Relaxed structures from a DFT study of these cases:
- atomic N on the Si-terminated ZrSi2(021) surface; axes c < a < b, 1.6 N atoms/nm²
- subsurface interstitial N under the Si-terminated ZrSi2(021) surface; axes c < a < b, 1.6 N atoms/nm²
- inward diffusion of N at the Si-terminated ZrSi2(021) surface; axes c < a < b, 1.6 N atoms/nm²
- outward diffusion of N at the Si-terminated ZrSi2(021) surface; axes c < a < b, 1.6 N atoms/nm²
- the transition state for diffusion of N into the Si-terminated ZrSi2(021) surface; axes c < a < b, 1.6 N atoms/nm²

They can include metastable forms, forms that only their symmetry keeps from distorting, and reference structures, such as a clean host or a free molecule. Many lattices were held, and may come from another functional. Learned potentials proposed many of the starting structures, and made any amorphous part.

A slab (1 N, 32 Si and 16 Zr atoms), relaxed in rev-vdW-DF2 with the first 16 atoms held:
49
Lattice="8.4584 0 0 -1.6152 7.2137 0 0 0 25.7" pbc="T T F"
Si 7.926 1.775 5.5
Si 7.119 5.381 5.5
Si 4.59 1.028 5.852
Si 3.782 4.634 5.852
Zr 1.922 0.43 6.544
Zr 1.115 4.037 6.544
Zr 6.049 3.248 6.8
Zr 5.241 6.855 6.8
Si 3.381 2.651 7.493
Si 2.574 6.258 7.493
Si 0.045 1.904 7.844
Si -0.763 5.511 7.844
Si 6.331 1.417 8.789
Si 5.524 5.024 8.789
Si 2.995 0.67 9.141
Si 2.187 4.277 9.141
Zr 0.33 0.075 9.841
Zr -0.478 3.681 9.845
Zr 4.462 2.894 10.145
Zr 3.655 6.5 10.14
Si 1.803 2.3 10.798
Si 0.994 5.906 10.793
Si 6.895 1.544 11.131
Si 6.089 5.155 11.131
Si 4.755 1.065 12.128
Si 3.946 4.676 12.127
Si 1.401 0.316 12.454
Si 0.589 3.924 12.452
Zr 6.385 3.33 13.111
Zr 5.58 6.932 13.111
Zr 2.871 2.54 13.444
Zr 2.064 6.148 13.421
Si 0.198 1.944 14.053
Si -0.61 5.547 14.085
Si 5.39 1.192 14.484
Si 4.567 4.835 14.485
Si 3.218 0.687 15.417
Si 2.391 4.366 15.414
Si 7.417 3.577 15.79
Si 6.591 7.155 15.822
Zr 4.728 2.958 16.417
Zr 3.928 6.566 16.491
Zr 1.253 2.184 16.627
Zr 0.463 5.785 16.688
Si 7.12 1.614 17.319
Si 6.322 5.198 17.337
Si 3.373 0.841 17.869
Si 2.606 4.301 17.866
N 3.133 2.603 17.976

A slab (1 N, 32 Si and 16 Zr atoms), relaxed in rev-vdW-DF2 with the first 16 atoms held:
49
Lattice="8.4584 0 0 -1.6152 7.2137 0 0 0 25.7" pbc="T T F"
Si 7.926 1.775 5.5
Si 7.119 5.381 5.5
Si 4.59 1.028 5.852
Si 3.782 4.634 5.852
Zr 1.922 0.43 6.544
Zr 1.115 4.037 6.544
Zr 6.049 3.248 6.8
Zr 5.241 6.855 6.8
Si 3.381 2.651 7.493
Si 2.574 6.258 7.493
Si 0.045 1.904 7.844
Si -0.763 5.511 7.844
Si 6.331 1.417 8.789
Si 5.524 5.024 8.789
Si 2.995 0.67 9.141
Si 2.187 4.277 9.141
Zr 0.314 0.074 9.847
Zr -0.487 3.674 9.845
Zr 4.463 2.896 10.149
Zr 3.652 6.501 10.148
Si 0.982 5.906 10.747
Si 1.802 2.3 10.796
Si 6.092 5.149 11.148
Si 6.898 1.55 11.153
Si 3.964 4.644 12.14
Si 4.764 1.104 12.151
Si 1.366 0.328 12.437
Si 0.578 3.895 12.429
Zr 6.377 3.33 13.16
Zr 5.559 6.919 13.165
Zr 2.111 6.161 13.286
Zr 2.812 2.524 13.489
Si -0.676 5.528 13.994
Si 0.149 1.93 14.106
Si 5.311 1.186 14.547
Si 4.445 4.796 14.533
N 0.745 5.83 15.056
Si 3.06 0.531 15.407
Si 2.152 4.433 15.41
Si 7.307 3.499 15.913
Si 6.486 7.162 15.934
Zr 4.659 2.929 16.485
Zr 3.816 6.551 16.513
Zr 1.21 2.158 16.65
Zr 0.312 5.756 17.111
Si 6.167 5.143 17.342
Si 7.033 1.591 17.392
Si 3.361 0.764 17.732
Si 2.557 4.353 17.73

A slab (1 N, 32 Si and 16 Zr atoms), relaxed in rev-vdW-DF2 with the first 16 atoms held:
49
Lattice="8.4584 0 0 -1.6152 7.2137 0 0 0 25.7" pbc="T T F"
Si 7.926 1.775 5.5
Si 7.119 5.381 5.5
Si 4.59 1.028 5.852
Si 3.782 4.634 5.852
Zr 1.922 0.43 6.544
Zr 1.115 4.037 6.544
Zr 6.049 3.248 6.8
Zr 5.241 6.855 6.8
Si 3.381 2.651 7.493
Si 2.574 6.258 7.493
Si 0.045 1.904 7.844
Si -0.763 5.511 7.844
Si 6.331 1.417 8.789
Si 5.524 5.024 8.789
Si 2.995 0.67 9.141
Si 2.187 4.277 9.141
Zr 0.329 0.072 9.841
Zr -0.477 3.683 9.845
Zr 4.463 2.891 10.143
Zr 3.655 6.502 10.141
Si 1.801 2.297 10.793
Si 0.995 5.906 10.795
Si 6.904 1.549 11.132
Si 6.085 5.149 11.133
Si 4.773 1.067 12.142
Si 3.93 4.673 12.117
Si 1.393 0.309 12.45
Si 0.584 3.927 12.459
Zr 6.38 3.321 13.121
Zr 5.565 6.933 13.106
Zr 2.875 2.526 13.408
Zr 2.062 6.159 13.43
Si 0.193 1.925 14.06
Si -0.625 5.556 14.1
Si 5.383 1.194 14.519
Si 4.547 4.826 14.453
Si 2.294 4.297 15.333
Si 3.194 0.728 15.434
Si 7.386 3.571 15.838
Si 6.574 7.156 15.833
Zr 4.7 3.029 16.43
Zr 3.898 6.489 16.47
Zr 1.236 2.193 16.589
Zr 0.478 5.796 16.645
N 2.745 4.312 17.121
Si 7.111 1.59 17.346
Si 6.319 5.219 17.357
Si 3.427 0.855 17.812
Si 2.824 3.317 18.626

A slab (1 N, 32 Si and 16 Zr atoms), relaxed in rev-vdW-DF2 with the first 16 atoms held:
49
Lattice="8.4584 0 0 -1.6152 7.2137 0 0 0 25.7" pbc="T T F"
Si 7.926 1.775 5.5
Si 7.119 5.381 5.5
Si 4.59 1.028 5.852
Si 3.782 4.634 5.852
Zr 1.922 0.43 6.544
Zr 1.115 4.037 6.544
Zr 6.049 3.248 6.8
Zr 5.241 6.855 6.8
Si 3.381 2.651 7.493
Si 2.574 6.258 7.493
Si 0.045 1.904 7.844
Si -0.763 5.511 7.844
Si 6.331 1.417 8.789
Si 5.524 5.024 8.789
Si 2.995 0.67 9.141
Si 2.187 4.277 9.141
Zr 0.329 0.073 9.844
Zr -0.472 3.683 9.84
Zr 4.451 2.892 10.151
Zr 3.651 6.5 10.152
Si 1.792 2.299 10.803
Si 0.994 5.904 10.8
Si 6.894 1.571 11.127
Si 6.097 5.129 11.128
Si 4.75 1.086 12.135
Si 3.947 4.655 12.132
Si 1.4 0.322 12.465
Si 0.569 3.914 12.478
Zr 5.588 6.933 13.032
Zr 6.332 3.315 13.164
Zr 2.848 2.536 13.443
Zr 2.041 6.143 13.461
Si 0.153 1.924 14.102
Si -0.649 5.544 14.105
Si 5.369 1.171 14.589
Si 4.539 4.846 14.582
N 4.022 6.587 14.657
Si 3.095 0.737 15.48
Si 2.296 4.266 15.465
Si 7.366 3.565 15.858
Si 6.657 7.162 15.85
Zr 4.651 2.951 16.458
Zr 1.204 2.173 16.664
Zr 0.424 5.774 16.707
Zr 3.767 6.531 16.841
Si 7.041 1.545 17.278
Si 6.232 5.215 17.305
Si 3.298 0.819 17.843
Si 2.514 4.283 17.832

A slab (1 N, 32 Si and 16 Zr atoms), relaxed in rev-vdW-DF2 with the first 16 atoms held:
49
Lattice="8.4584 0 0 -1.6152 7.2137 0 0 0 25.7" pbc="T T F"
Si 7.926 1.775 5.5
Si 7.119 5.381 5.5
Si 4.59 1.028 5.852
Si 3.782 4.634 5.852
Zr 1.922 0.43 6.544
Zr 1.115 4.037 6.544
Zr 6.049 3.248 6.8
Zr 5.241 6.855 6.8
Si 3.381 2.651 7.493
Si 2.574 6.258 7.493
Si 0.045 1.904 7.844
Si -0.763 5.511 7.844
Si 6.331 1.417 8.789
Si 5.524 5.024 8.789
Si 2.995 0.67 9.141
Si 2.187 4.277 9.141
Zr 0.33 0.073 9.825
Zr -0.483 3.68 9.838
Zr 4.462 2.894 10.152
Zr 3.654 6.499 10.163
Si 1.8 2.292 10.783
Si 0.997 5.912 10.788
Si 6.901 1.509 11.117
Si 6.076 5.186 11.118
Si 4.779 1.093 12.204
Si 3.981 4.659 12.21
Si 1.365 0.302 12.471
Si 0.604 3.933 12.452
Zr 6.439 3.332 12.988
Zr 5.527 6.923 13.185
Zr 2.838 2.522 13.401
Zr 2.032 6.147 13.423
Si -0.605 5.558 14.038
Si 0.213 1.926 14.06
Si 5.414 1.364 14.628
Si 4.679 4.677 14.63
N 5.799 3.188 15.128
Si 2.468 4.288 15.437
Si 3.25 0.777 15.456
Si 6.58 7.17 15.807
Si 7.322 3.522 16.121
Zr 3.9 6.552 16.465
Zr 0.431 5.775 16.562
Zr 1.216 2.161 16.653
Zr 4.583 2.916 16.98
Si 7.12 1.465 17.474
Si 6.295 5.326 17.453
Si 3.304 0.66 17.825
Si 2.459 4.412 17.81

A slab (1 N, 32 Si and 16 Zr atoms), relaxed in rev-vdW-DF2 with the first 16 atoms held:
49
Lattice="8.4584 0 0 -1.6152 7.2137 0 0 0 25.7" pbc="T T F"
Si 7.926 1.775 5.5
Si 7.119 5.381 5.5
Si 4.59 1.028 5.852
Si 3.782 4.634 5.852
Zr 1.922 0.43 6.544
Zr 1.115 4.037 6.544
Zr 6.049 3.248 6.8
Zr 5.241 6.855 6.8
Si 3.381 2.651 7.493
Si 2.574 6.258 7.493
Si 0.045 1.904 7.844
Si -0.763 5.511 7.844
Si 6.331 1.417 8.789
Si 5.524 5.024 8.789
Si 2.995 0.67 9.141
Si 2.187 4.277 9.141
Zr 0.32 0.071 9.856
Zr -0.489 3.677 9.861
Zr 4.483 2.894 10.062
Zr 3.651 6.502 10.196
Si 1.749 2.287 10.804
Si 0.984 5.897 10.827
Si 6.127 5.188 11.148
Si 6.944 1.524 11.151
Si 4.773 1.088 12.215
Si 3.971 4.665 12.215
N 4.438 2.894 12.261
Si 1.375 0.316 12.496
Si 0.58 3.92 12.489
Zr 6.407 3.332 13.205
Zr 5.552 6.915 13.174
Zr 2.067 6.149 13.461
Zr 2.739 2.505 13.582
Si -0.618 5.559 14.149
Si 0.141 1.891 14.168
Si 5.446 1.183 14.677
Si 4.618 4.858 14.679
Si 3.234 0.699 15.522
Si 2.405 4.35 15.517
Si 7.411 3.571 15.9
Si 6.597 7.141 15.93
Zr 4.703 2.951 16.57
Zr 3.882 6.552 16.601
Zr 1.264 2.171 16.721
Zr 0.446 5.779 16.74
Si 7.12 1.604 17.403
Si 6.309 5.171 17.436
Si 3.396 0.764 17.863
Si 2.582 4.362 17.858

A slab (1 N, 32 Si and 16 Zr atoms), relaxed in rev-vdW-DF2 with the first 16 atoms held:
49
Lattice="8.4584 0 0 -1.6152 7.2137 0 0 0 25.7" pbc="T T F"
Si 7.926 1.775 5.5
Si 7.119 5.381 5.5
Si 4.59 1.028 5.852
Si 3.782 4.634 5.852
Zr 1.922 0.43 6.544
Zr 1.115 4.037 6.544
Zr 6.049 3.248 6.8
Zr 5.241 6.855 6.8
Si 3.381 2.651 7.493
Si 2.574 6.258 7.493
Si 0.045 1.904 7.844
Si -0.763 5.511 7.844
Si 6.331 1.417 8.789
Si 5.524 5.024 8.789
Si 2.995 0.67 9.141
Si 2.187 4.277 9.141
Zr -0.523 3.702 9.789
Zr 0.332 0.066 9.86
Zr 3.665 6.506 10.145
Zr 4.447 2.888 10.166
Si 1.042 5.924 10.729
Si 1.738 2.264 10.892
Si 6.926 1.572 11.14
Si 6.046 5.143 11.122
Si 4.84 1.054 12.165
Si 3.939 4.677 12.172
Si 0.267 4.348 12.338
Si 1.439 0.151 12.458
N 1.157 2.88 12.586
Zr 6.339 3.331 13.14
Zr 5.626 6.915 13.125
Zr 3.04 2.5 13.503
Zr 2.11 6.191 13.451
Si 0.285 1.913 13.967
Si -0.61 5.553 14.198
Si 5.491 1.173 14.568
Si 4.643 4.832 14.553
Si 2.472 4.337 15.426
Si 3.316 0.696 15.484
Si 7.464 3.558 15.812
Si 6.637 7.109 15.915
Zr 4.762 2.945 16.51
Zr 3.946 6.525 16.542
Zr 1.326 2.165 16.604
Zr 0.523 5.766 16.692
Si 7.193 1.61 17.307
Si 6.38 5.162 17.397
Si 3.466 0.764 17.814
Si 2.651 4.333 17.768

A slab (1 N, 32 Si and 16 Zr atoms), relaxed in rev-vdW-DF2 with the first 16 atoms held:
49
Lattice="8.4584 0 0 -1.6152 7.2137 0 0 0 25.7" pbc="T T F"
Si 7.926 1.775 5.5
Si 7.119 5.381 5.5
Si 4.59 1.028 5.852
Si 3.782 4.634 5.852
Zr 1.922 0.43 6.544
Zr 1.115 4.037 6.544
Zr 6.049 3.248 6.8
Zr 5.241 6.855 6.8
Si 3.381 2.651 7.493
Si 2.574 6.258 7.493
Si 0.045 1.904 7.844
Si -0.763 5.511 7.844
Si 6.331 1.417 8.789
Si 5.524 5.024 8.789
Si 2.995 0.67 9.141
Si 2.187 4.277 9.141
Zr 0.387 0.085 9.672
Zr -0.536 3.671 9.898
Zr 4.422 2.889 10.147
Zr 3.624 6.49 10.146
Si 1.79 2.334 10.78
Si 0.997 5.869 10.791
Si 6.944 1.415 11.211
Si 6.076 5.296 11.214
N 6.642 7.169 11.715
Si 4.725 1.043 12.166
Si 3.917 4.685 12.175
Si 0.489 3.902 12.513
Si 1.325 0.301 12.616
Zr 6.291 3.303 13.13
Zr 2.741 2.512 13.437
Zr 5.343 6.888 13.408
Zr 1.933 6.119 13.452
Si 0.068 1.951 14.207
Si -0.723 5.486 14.202
Si 5.192 1.231 14.601
Si 4.436 4.724 14.612
Si 3.027 0.696 15.471
Si 2.243 4.281 15.468
Si 7.252 3.523 15.918
Si 6.449 7.133 16.012
Zr 3.738 6.527 16.545
Zr 4.538 2.916 16.585
Zr 0.317 5.747 16.742
Zr 1.119 2.159 16.752
Si 6.166 5.134 17.449
Si 6.96 1.594 17.458
Si 3.263 0.73 17.819
Si 2.46 4.354 17.819

A slab (1 N, 32 Si and 16 Zr atoms), relaxed in rev-vdW-DF2 with the first 16 atoms held:
49
Lattice="8.4584 0 0 -1.6152 7.2137 0 0 0 25.7" pbc="T T F"
Si 7.926 1.775 5.5
Si 7.119 5.381 5.5
Si 4.59 1.028 5.852
Si 3.782 4.634 5.852
Zr 1.922 0.43 6.544
Zr 1.115 4.037 6.544
Zr 6.049 3.248 6.8
Zr 5.241 6.855 6.8
Si 3.381 2.651 7.493
Si 2.574 6.258 7.493
Si 0.045 1.904 7.844
Si -0.763 5.511 7.844
Si 6.331 1.417 8.789
Si 5.524 5.024 8.789
Si 2.995 0.67 9.141
Si 2.187 4.277 9.141
Zr 0.325 0.072 9.845
Zr -0.484 3.68 9.845
Zr 4.458 2.892 10.139
Zr 3.653 6.501 10.139
Si 1.793 2.299 10.799
Si 0.989 5.904 10.796
Si 6.895 1.545 11.136
Si 6.087 5.153 11.135
Si 4.744 1.064 12.12
Si 3.93 4.669 12.109
Si 1.397 0.313 12.455
Si 0.585 3.919 12.46
Zr 6.383 3.328 13.117
Zr 5.583 6.933 13.117
Zr 2.859 2.536 13.419
Zr 2.06 6.145 13.411
Si 0.19 1.94 14.139
Si -0.607 5.552 14.102
Si 4.562 4.812 14.437
Si 5.362 1.204 14.466
Si 3.195 0.728 15.422
Si 2.409 4.323 15.414
Si 7.432 3.567 15.82
Si 6.629 7.163 15.823
Zr 4.743 2.98 16.419
Zr 3.942 6.549 16.418
Zr 1.304 2.195 16.718
Zr 0.515 5.789 16.672
Si 6.361 5.22 17.334
Si 7.071 1.581 17.493
Si 3.637 0.827 17.831
Si 2.687 4.389 17.757
N 5.392 1.211 17.861

A slab (1 N, 32 Si and 16 Zr atoms), relaxed in rev-vdW-DF2 with the first 16 atoms held:
49
Lattice="8.4584 0 0 -1.6152 7.2137 0 0 0 25.7" pbc="T T F"
Si 7.926 1.775 5.5
Si 7.119 5.381 5.5
Si 4.59 1.028 5.852
Si 3.782 4.634 5.852
Zr 1.922 0.43 6.544
Zr 1.115 4.037 6.544
Zr 6.049 3.248 6.8
Zr 5.241 6.855 6.8
Si 3.381 2.651 7.493
Si 2.574 6.258 7.493
Si 0.045 1.904 7.844
Si -0.763 5.511 7.844
Si 6.331 1.417 8.789
Si 5.524 5.024 8.789
Si 2.995 0.67 9.141
Si 2.187 4.277 9.141
Zr 0.328 0.074 9.844
Zr -0.475 3.681 9.844
Zr 4.464 2.892 10.14
Zr 3.655 6.502 10.143
Si 1.801 2.298 10.796
Si 0.993 5.908 10.792
Si 6.901 1.548 11.131
Si 6.086 5.151 11.133
Si 4.765 1.072 12.141
Si 3.934 4.662 12.118
Si 1.388 0.314 12.452
Si 0.591 3.915 12.459
Zr 6.383 3.317 13.109
Zr 5.559 6.935 13.115
Zr 2.873 2.525 13.431
Zr 2.063 6.156 13.412
Si 0.192 1.926 14.091
Si -0.627 5.552 14.064
Si 5.375 1.225 14.516
Si 4.557 4.794 14.455
Si 2.288 4.307 15.34
Si 3.201 0.702 15.435
Si 7.38 3.507 15.831
Si 6.581 7.177 15.837
Zr 3.924 6.493 16.427
Zr 4.671 3.008 16.47
Zr 1.274 2.164 16.638
Zr 0.435 5.758 16.593
N 2.711 4.512 17.123
Si 6.313 5.191 17.332
Si 7.112 1.588 17.37
Si 3.462 0.693 17.809
Si 2.351 5.437 18.63

A slab (1 N, 32 Si and 16 Zr atoms), relaxed in rev-vdW-DF2 with the first 16 atoms held:
49
Lattice="8.4584 0 0 -1.6152 7.2137 0 0 0 25.7" pbc="T T F"
Si 7.926 1.775 5.5
Si 7.119 5.381 5.5
Si 4.59 1.028 5.852
Si 3.782 4.634 5.852
Zr 1.922 0.43 6.544
Zr 1.115 4.037 6.544
Zr 6.049 3.248 6.8
Zr 5.241 6.855 6.8
Si 3.381 2.651 7.493
Si 2.574 6.258 7.493
Si 0.045 1.904 7.844
Si -0.763 5.511 7.844
Si 6.331 1.417 8.789
Si 5.524 5.024 8.789
Si 2.995 0.67 9.141
Si 2.187 4.277 9.141
Zr 0.323 0.072 9.843
Zr -0.484 3.68 9.844
Zr 4.459 2.893 10.14
Zr 3.653 6.499 10.14
Si 1.795 2.297 10.798
Si 0.99 5.906 10.798
Si 6.897 1.543 11.134
Si 6.086 5.154 11.134
Si 4.744 1.063 12.121
Si 3.945 4.673 12.133
Si 1.397 0.312 12.453
Si 0.588 3.924 12.464
Zr 6.381 3.322 13.107
Zr 5.588 6.938 13.127
Zr 2.872 2.533 13.415
Zr 2.065 6.152 13.416
Si 0.201 1.943 14.105
Si -0.605 5.545 14.103
Si 5.341 1.199 14.468
Si 4.588 4.82 14.495
Si 3.147 0.711 15.441
Si 2.461 4.337 15.422
Si 7.39 3.553 15.741
Si 6.617 7.162 15.856
Zr 4.72 2.926 16.433
Zr 3.91 6.586 16.426
Zr 1.237 2.328 16.816
Zr 0.504 5.646 16.798
Si 7.078 1.598 17.288
Si 6.294 5.176 17.291
Si 3.417 0.771 17.767
Si 2.839 4.434 17.891
N 1.137 4.049 18.077

A slab (1 N, 32 Si and 16 Zr atoms), relaxed in rev-vdW-DF2 with the first 16 atoms held:
49
Lattice="8.4584 0 0 -1.6152 7.2137 0 0 0 25.7" pbc="T T F"
Si 7.926 1.775 5.5
Si 7.119 5.381 5.5
Si 4.59 1.028 5.852
Si 3.782 4.634 5.852
Zr 1.922 0.43 6.544
Zr 1.115 4.037 6.544
Zr 6.049 3.248 6.8
Zr 5.241 6.855 6.8
Si 3.381 2.651 7.493
Si 2.574 6.258 7.493
Si 0.045 1.904 7.844
Si -0.763 5.511 7.844
Si 6.331 1.417 8.789
Si 5.524 5.024 8.789
Si 2.995 0.67 9.141
Si 2.187 4.277 9.141
Zr 0.327 0.088 9.863
Zr -0.475 3.667 9.866
Zr 4.453 2.889 10.141
Zr 3.639 6.501 10.143
Si 1.813 2.293 10.815
Si 1.005 5.894 10.83
Si 6.858 1.536 11.128
Si 6.081 5.154 11.073
Si 3.957 4.677 12.142
Si 4.77 1.073 12.163
Si 1.452 0.286 12.475
Si 0.638 3.951 12.491
Zr 6.389 3.477 13.122
Zr 5.655 6.803 13.132
Zr 2.879 2.537 13.433
Zr 2.114 6.167 13.452
N 7.232 1.638 13.791
Si -0.522 5.529 14.176
Si 0.414 1.827 14.288
Si 5.589 1.255 14.538
Si 4.554 4.808 14.535
Si 3.266 0.736 15.449
Si 2.409 4.324 15.458
Si 7.441 3.687 15.976
Si 6.686 7.056 15.986
Zr 4.752 2.966 16.492
Zr 3.939 6.563 16.498
Zr 1.327 2.176 16.756
Zr 0.555 5.806 16.78
Si 7.131 1.6 17.261
Si 6.371 5.2 17.542
Si 3.496 0.793 17.788
Si 2.7 4.379 17.798

A slab (1 N, 32 Si and 16 Zr atoms), relaxed in rev-vdW-DF2 with the first 16 atoms held:
49
Lattice="8.4584 0 0 -1.6152 7.2137 0 0 0 25.7" pbc="T T F"
Si 7.926 1.775 5.5
Si 7.119 5.381 5.5
Si 4.59 1.028 5.852
Si 3.782 4.634 5.852
Zr 1.922 0.43 6.544
Zr 1.115 4.037 6.544
Zr 6.049 3.248 6.8
Zr 5.241 6.855 6.8
Si 3.381 2.651 7.493
Si 2.574 6.258 7.493
Si 0.045 1.904 7.844
Si -0.763 5.511 7.844
Si 6.331 1.417 8.789
Si 5.524 5.024 8.789
Si 2.995 0.67 9.141
Si 2.187 4.277 9.141
Zr 0.332 0.082 9.836
Zr -0.478 3.684 9.855
Zr 4.467 2.871 10.149
Zr 3.649 6.517 10.151
Si 1.799 2.299 10.822
Si 0.992 5.922 10.811
Si 6.901 1.545 11.131
Si 6.076 5.185 11.09
Si 3.932 4.656 12.104
Si 4.824 1.07 12.247
Si 1.422 0.268 12.454
Si 0.598 3.906 12.492
Zr 6.364 3.387 13.027
Zr 5.609 6.892 13.108
Zr 2.879 2.526 13.45
Zr 2.094 6.11 13.425
Si -0.567 5.588 14.093
Si 0.107 1.908 14.211
Si 4.517 4.812 14.481
Si 5.72 1.275 14.652
N 6.942 2.718 14.997
Si 3.375 0.709 15.408
Si 2.39 4.281 15.438
Si 6.694 7.14 15.807
Zr 4.743 2.959 16.513
Zr 3.986 6.529 16.514
Si 7.496 3.413 16.553
Zr 0.542 5.788 16.671
Zr 1.442 2.082 16.762
Si 6.317 5.285 17.405
Si 7.352 1.244 17.693
Si 3.566 0.735 17.767
Si 2.694 4.362 17.766
